Relaxed structures from a DFT study of CH3CH2CH2CH2 adsorbed on Ni/Si-terminated NiSi(010) (axes b < a < c)

They can include metastable forms and reference structures, such as a clean host or a free molecule. Learned potentials proposed many of the starting structures, and made any amorphous part.

A slab (C4H9Ni40Si40), relaxed in rev-vdW-DF2 with the first 32 atoms held:
93
Lattice="11.2008 0 0 -5.6004 10.3126 0 0 0 25" pbc="T T F"
Ni 1.742 0.04 6
Ni 7.342 0.04 6
Si -0.473 0.931 6
Si 5.128 0.931 6
Ni 1.058 2.618 6
Ni 6.659 2.618 6
Si 3.273 3.509 6
Si 8.873 3.509 6
Ni 1.742 5.196 6
Ni 7.343 5.196 6
Si -0.473 6.087 6
Si 5.128 6.087 6
Ni 1.058 7.774 6
Ni 6.659 7.774 6
Si -2.328 8.666 6
Si 3.273 8.666 6
Si 2.328 1.647 7.682
Si 7.928 1.647 7.682
Ni -1.058 2.538 7.682
Ni 4.542 2.538 7.682
Si 0.473 4.225 7.682
Si 6.073 4.225 7.682
Ni -1.742 5.117 7.682
Ni 3.858 5.117 7.682
Si -3.273 6.803 7.682
Si 2.328 6.803 7.682
Ni -1.058 7.695 7.682
Ni 4.542 7.695 7.682
Si 0.473 9.382 7.682
Si 6.073 9.382 7.682
Ni -1.742 10.273 7.682
Ni 3.858 10.273 7.682
Si -0.435 0.939 9.325
Si 8.855 3.526 9.33
Ni 1.763 5.198 9.34
Si -0.448 6.1 9.337
Si 5.139 6.085 9.341
Ni 6.656 7.784 9.346
Si 3.248 8.67 9.343
Ni 1.758 0.051 9.367
Ni 7.321 0.053 9.395
Si 5.109 0.947 9.373
Ni 1.079 2.632 9.355
Ni 6.643 2.628 9.352
Si 3.293 3.492 9.381
Ni 7.339 5.205 9.354
Ni 1.051 7.795 9.366
Si -2.328 8.681 9.358
Si 7.977 1.691 11.008
Ni -1.049 2.563 10.957
Si 0.48 4.243 11.019
Si 6.06 4.194 11.046
Ni -1.711 5.134 10.991
Ni 3.871 5.112 11.017
Si -3.276 6.785 11.026
Si 2.337 6.782 11.03
Ni -1.083 7.697 11.03
Ni 4.522 7.679 10.998
Si 6.035 9.37 11.018
Ni 3.884 10.287 10.967
Si 2.323 1.647 11.074
Ni 4.52 2.517 11.141
Si 0.425 9.392 11.076
Ni -1.729 10.288 11.082
Ni 7.406 0.099 12.478
Ni 1.671 0.066 12.561
Si -0.446 0.93 12.642
Ni 1.015 2.676 12.583
Ni 6.751 2.667 12.593
Ni 1.718 5.244 12.595
Ni 7.361 5.204 12.554
Ni 1.072 7.806 12.559
Ni 6.613 7.783 12.557
Si -2.494 8.637 12.599
Si 3.205 8.651 12.626
Si 3.159 3.524 12.688
Si 8.899 3.509 12.67
Si 5.203 6.031 12.663
Si -0.413 6.077 12.669
Si 5.25 0.92 12.777
H 6.253 2.951 14.489
C 4.667 0.659 14.587
H 3.673 1.126 14.715
H -1.079 9.885 14.724
H 6.639 0.665 15.481
C 5.908 2.691 15.53
C 5.674 1.189 15.614
H 4.953 3.235 15.641
H 7.922 2.716 16.343
H 7.106 4.296 16.389
C 6.953 3.213 16.505
H 5.322 0.938 16.632
H 6.648 3.023 17.546

A slab (C4H9Ni40Si40), relaxed in rev-vdW-DF2 with the first 32 atoms held:
93
Lattice="11.2008 0 0 -5.6004 10.3126 0 0 0 25" pbc="T T F"
Ni 1.742 0.04 6
Ni 7.342 0.04 6
Si -0.473 0.931 6
Si 5.128 0.931 6
Ni 1.058 2.618 6
Ni 6.659 2.618 6
Si 3.273 3.509 6
Si 8.873 3.509 6
Ni 1.742 5.196 6
Ni 7.343 5.196 6
Si -0.473 6.087 6
Si 5.128 6.087 6
Ni 1.058 7.774 6
Ni 6.659 7.774 6
Si -2.328 8.666 6
Si 3.273 8.666 6
Si 2.328 1.647 7.682
Si 7.928 1.647 7.682
Ni -1.058 2.538 7.682
Ni 4.542 2.538 7.682
Si 0.473 4.225 7.682
Si 6.073 4.225 7.682
Ni -1.742 5.117 7.682
Ni 3.858 5.117 7.682
Si -3.273 6.803 7.682
Si 2.328 6.803 7.682
Ni -1.058 7.695 7.682
Ni 4.542 7.695 7.682
Si 0.473 9.382 7.682
Si 6.073 9.382 7.682
Ni -1.742 10.273 7.682
Ni 3.858 10.273 7.682
Ni 1.749 0.045 9.344
Si 5.156 0.938 9.341
Si 3.239 3.516 9.328
Si 5.15 6.104 9.329
Ni 1.041 7.78 9.343
Si -2.334 8.662 9.344
Si 3.252 8.678 9.336
Ni 7.352 0.058 9.366
Si -0.469 0.948 9.357
Ni 1.045 2.632 9.365
Ni 6.683 2.636 9.395
Si 8.895 3.522 9.374
Ni 1.724 5.207 9.357
Ni 7.361 5.201 9.355
Si -0.49 6.072 9.38
Ni 6.666 7.788 9.352
Si 2.362 1.635 11.018
Ni 4.518 2.549 10.968
Si 6.023 4.269 11.009
Ni 3.85 5.144 10.961
Si -3.263 6.773 11.049
Si 2.325 6.824 11.021
Ni -1.072 7.689 11.025
Ni 4.515 7.712 10.989
Si 0.463 9.362 11.027
Si 6.079 9.365 11.024
Ni -1.721 10.261 10.996
Ni 3.885 10.277 11.029
Si 7.974 1.659 11.08
Ni -1.072 2.548 11.086
Si 0.476 4.214 11.069
Ni -1.723 5.097 11.137
Ni 6.593 2.68 12.48
Ni 1.788 0.048 12.56
Ni 7.327 0.068 12.56
Si -0.308 0.899 12.603
Si 5.193 0.918 12.621
Ni 1.128 2.642 12.564
Si 3.244 3.5 12.648
Ni 1.786 5.246 12.576
Ni 7.249 5.245 12.597
Ni 1.083 7.826 12.593
Ni 6.641 7.788 12.557
Si -0.35 6.101 12.66
Si 5.104 6.095 12.667
Si -2.405 8.609 12.673
Si 3.214 8.653 12.672
Si 8.75 3.502 12.784
C 9.329 3.206 14.591
H 7.652 5.459 14.599
H 9.502 2.119 14.689
H -0.89 3.687 14.744
H 7.351 3.1 15.447
H -1.172 5.908 15.379
C 8.29 3.655 15.627
C 7.99 5.153 15.628
C -2.042 6.037 16.043
H -2.317 7.102 16.015
H 7.116 5.355 16.269
H 8.636 3.361 16.635
H -1.715 5.796 17.067

A slab (C4H9Ni40Si40), relaxed in rev-vdW-DF2 with the first 32 atoms held:
93
Lattice="11.2008 0 0 -5.6004 10.3126 0 0 0 25" pbc="T T F"
Ni 1.742 0.04 6
Ni 7.342 0.04 6
Si -0.473 0.931 6
Si 5.128 0.931 6
Ni 1.058 2.618 6
Ni 6.659 2.618 6
Si 3.273 3.509 6
Si 8.873 3.509 6
Ni 1.742 5.196 6
Ni 7.343 5.196 6
Si -0.473 6.087 6
Si 5.128 6.087 6
Ni 1.058 7.774 6
Ni 6.659 7.774 6
Si -2.328 8.666 6
Si 3.273 8.666 6
Si 2.328 1.647 7.682
Si 7.928 1.647 7.682
Ni -1.058 2.538 7.682
Ni 4.542 2.538 7.682
Si 0.473 4.225 7.682
Si 6.073 4.225 7.682
Ni -1.742 5.117 7.682
Ni 3.858 5.117 7.682
Si -3.273 6.803 7.682
Si 2.328 6.803 7.682
Ni -1.058 7.695 7.682
Ni 4.542 7.695 7.682
Si 0.473 9.382 7.682
Si 6.073 9.382 7.682
Ni -1.742 10.273 7.682
Ni 3.858 10.273 7.682
Si -0.444 0.939 9.335
Si 8.864 3.525 9.338
Ni 1.759 5.198 9.338
Ni 7.346 5.207 9.346
Si -0.453 6.1 9.342
Si 5.143 6.09 9.334
Ni 6.66 7.786 9.347
Si 3.251 8.675 9.343
Ni 1.755 0.051 9.365
Ni 7.326 0.051 9.38
Si 5.113 0.946 9.371
Ni 1.073 2.631 9.356
Ni 6.649 2.626 9.369
Si 3.285 3.491 9.376
Ni 1.051 7.798 9.37
Si -2.328 8.68 9.358
Si 7.983 1.659 11.01
Ni -1.048 2.561 10.981
Si 0.483 4.241 11.027
Si 6.044 4.226 11.023
Ni -1.713 5.131 11.007
Ni 3.867 5.118 11.002
Si -3.276 6.784 11.033
Si 2.336 6.782 11.022
Ni -1.08 7.7 11.032
Ni 4.525 7.682 10.989
Si 6.047 9.368 11.024
Ni 3.889 10.279 10.992
Si 2.326 1.648 11.071
Ni 4.515 2.524 11.128
Si 0.433 9.405 11.082
Ni -1.733 10.285 11.075
Ni 7.396 0.096 12.528
Ni 6.719 2.674 12.519
Ni 1.686 0.066 12.566
Si -0.422 0.939 12.648
Ni 1.041 2.681 12.588
Ni 1.729 5.248 12.596
Ni 7.337 5.207 12.561
Ni 1.073 7.803 12.552
Ni 6.613 7.778 12.563
Si -2.487 8.633 12.611
Si 3.206 8.632 12.624
Si 3.186 3.537 12.697
Si 8.852 3.501 12.665
Si 5.18 6.032 12.676
Si -0.405 6.078 12.669
Si 5.228 0.926 12.76
C 4.689 0.733 14.588
H 7.409 0.438 14.684
H 3.673 1.155 14.684
H -0.991 9.972 14.837
H 5.899 2.455 15.148
C 5.683 1.434 15.526
C 6.998 0.677 15.697
H 8.295 2.398 15.97
H 1.201 10.008 16.164
C 8.05 1.452 16.479
H 5.218 1.575 16.518
H 8.981 0.875 16.582
H 7.691 1.698 17.49

A slab (C4H9Ni40Si40), relaxed in rev-vdW-DF2 with the first 32 atoms held:
93
Lattice="11.2008 0 0 -5.6004 10.3126 0 0 0 25" pbc="T T F"
Ni 1.742 0.04 6
Ni 7.342 0.04 6
Si -0.473 0.931 6
Si 5.128 0.931 6
Ni 1.058 2.618 6
Ni 6.659 2.618 6
Si 3.273 3.509 6
Si 8.873 3.509 6
Ni 1.742 5.196 6
Ni 7.343 5.196 6
Si -0.473 6.087 6
Si 5.128 6.087 6
Ni 1.058 7.774 6
Ni 6.659 7.774 6
Si -2.328 8.666 6
Si 3.273 8.666 6
Si 2.328 1.647 7.682
Si 7.928 1.647 7.682
Ni -1.058 2.538 7.682
Ni 4.542 2.538 7.682
Si 0.473 4.225 7.682
Si 6.073 4.225 7.682
Ni -1.742 5.117 7.682
Ni 3.858 5.117 7.682
Si -3.273 6.803 7.682
Si 2.328 6.803 7.682
Ni -1.058 7.695 7.682
Ni 4.542 7.695 7.682
Si 0.473 9.382 7.682
Si 6.073 9.382 7.682
Ni -1.742 10.273 7.682
Ni 3.858 10.273 7.682
Ni 7.351 0.046 9.345
Si -0.448 0.939 9.346
Si 8.843 3.513 9.332
Si -0.449 6.101 9.328
Ni 6.639 7.78 9.341
Si -2.355 8.676 9.329
Si 3.268 8.665 9.345
Ni 1.749 0.059 9.365
Si 5.135 0.951 9.354
Ni 1.08 2.637 9.393
Ni 6.649 2.633 9.367
Si 3.293 3.525 9.374
Ni 1.76 5.202 9.357
Ni 7.324 5.205 9.357
Si 5.111 6.074 9.38
Ni 1.066 7.788 9.351
Si 7.965 1.629 11.022
Ni -1.078 2.547 10.986
Si 0.423 4.264 11.014
Ni -1.754 5.141 10.957
Si -3.278 6.823 11.02
Si 2.335 6.777 11.05
Ni -1.088 7.709 10.976
Ni 4.529 7.693 11.025
Si 0.471 9.367 11.018
Si 6.07 9.358 11.03
Ni -1.721 10.274 11.01
Ni 3.884 10.26 11.01
Si 2.378 1.664 11.077
Ni 4.527 2.551 11.083
Si 6.074 4.221 11.071
Ni 3.879 5.107 11.137
Ni 1.023 2.687 12.497
Ni 7.373 0.043 12.559
Ni 1.744 0.068 12.558
Si -0.382 0.923 12.618
Si 5.269 0.888 12.603
Ni 6.716 2.631 12.556
Si 8.827 3.502 12.647
Ni 1.639 5.252 12.595
Ni 7.38 5.251 12.58
Ni 1.031 7.79 12.555
Ni 6.691 7.826 12.599
Si -0.511 6.101 12.661
Si 5.241 6.113 12.675
Si -2.372 8.647 12.672
Si 3.188 8.607 12.676
Si 3.177 3.538 12.793
H 4.963 3.247 14.513
C 3.867 3.355 14.583
H 1.76 5.331 14.623
H 3.486 2.389 14.96
H 1.13 2.967 15.244
H 4.131 5.388 15.261
C 3.535 4.502 15.548
C 2.066 4.906 15.619
C 1.106 3.782 15.988
H 0.069 4.145 16.039
H 1.953 5.753 16.316
H 3.88 4.218 16.559
H 1.365 3.349 16.968
